Relaxed crystal structures

Ni21Ge2B6 (Fm-3m), relaxed in r2SCAN:
{"group": "Fm-3m", "cell": {"a": 10.373}, "sites": [["Ni", "4a", 0, 0, 0], ["Ni", "32f", 0.3809, 0.3809, 0.3809], ["Ni", "48h", 0, 0.1683, 0.1683], ["Ge", "8c", 0.25, 0.25, 0.25], ["B", "24e", 0.2737, 0, 0]]}

Ni20B6As3 (Fm-3m), relaxed in r2SCAN:
{"group": "Fm-3m", "cell": {"a": 10.444}, "sites": [["As", "4a", 0, 0, 0], ["Ni", "32f", 0.3804, 0.3804, 0.3804], ["Ni", "48h", 0, 0.168, 0.168], ["As", "8c", 0.25, 0.25, 0.25], ["B", "24e", 0.2787, 0, 0]]}

Ni3B2 (Fm-3m), relaxed in r2SCAN:
{"group": "Fm-3m", "cell": {"a": 10.566}, "sites": [["Ni", "4a", 0, 0, 0], ["Ni", "32f", 0.3783, 0.3783, 0.3783], ["Ni", "48h", 0, 0.1671, 0.1671], ["B", "32f", 0.1896, 0.1896, 0.1896], ["B", "24e", 0.2748, 0, 0]]}

Ni20AlB14 (Fm-3m), relaxed in r2SCAN:
{"group": "Fm-3m", "cell": {"a": 10.579}, "sites": [["Al", "4a", 0, 0, 0], ["Ni", "32f", 0.3784, 0.3784, 0.3784], ["Ni", "48h", 0, 0.1672, 0.1672], ["B", "32f", 0.1895, 0.1895, 0.1895], ["B", "24e", 0.2764, 0, 0]]}

Mg2Ni6BH (Fm-3m), relaxed in r2SCAN:
{"group": "Fm-3m", "cell": {"a": 7.443}, "sites": [["B", "4a", 0, 0, 0], ["H", "4b", 0.5, 0.5, 0.5], ["Ni", "24e", 0.2577, 0, 0], ["Mg", "8c", 0.25, 0.25, 0.25]]}

Mg2Ni6BH (Fm-3m), relaxed in PBEsol:
{"group": "Fm-3m", "cell": {"a": 7.43}, "sites": [["B", "4a", 0, 0, 0], ["H", "4b", 0.5, 0.5, 0.5], ["Ni", "24e", 0.2578, 0, 0], ["Mg", "8c", 0.25, 0.25, 0.25]]}

Mg2Ni6BH (P4/mmm), relaxed in r2SCAN:
{"group": "P4/mmm", "cell": {"a": 5.22, "c": 3.798}, "sites": [["B", "1a", 0, 0, 0], ["H", "1c", 0.5, 0.5, 0], ["Ni", "4j", 0.2592, 0.2592, 0], ["Ni", "1b", 0, 0, 0.5], ["Ni", "1d", 0.5, 0.5, 0.5], ["Mg", "2e", 0, 0.5, 0.5]]}

Mg2Ni6BH (P4/mmm), relaxed in r2SCAN:
{"group": "P4/mmm", "cell": {"a": 3.779, "c": 7.29}, "sites": [["B", "1a", 0, 0, 0], ["H", "1b", 0, 0, 0.5], ["Ni", "2f", 0, 0.5, 0], ["Ni", "2e", 0, 0.5, 0.5], ["Ni", "2g", 0, 0, 0.2622], ["Mg", "2h", 0.5, 0.5, 0.2522]]}

Mg2Ni6BH (P63mc), relaxed in r2SCAN:
{"group": "P6_3mc", "cell": {"a": 5.213, "c": 8.828}, "sites": [["Mg", "2a", 0, 0, 0], ["Mg", "2b", "1/3", "2/3", 0.2297], ["B", "2b", "1/3", "2/3", 0.6084], ["H", "2b", "1/3", "2/3", 0.8776], ["Ni", "6c", 0.5024, 0.4976, 0.4787], ["Ni", "6c", 0.1665, 0.8335, 0.7457]]}
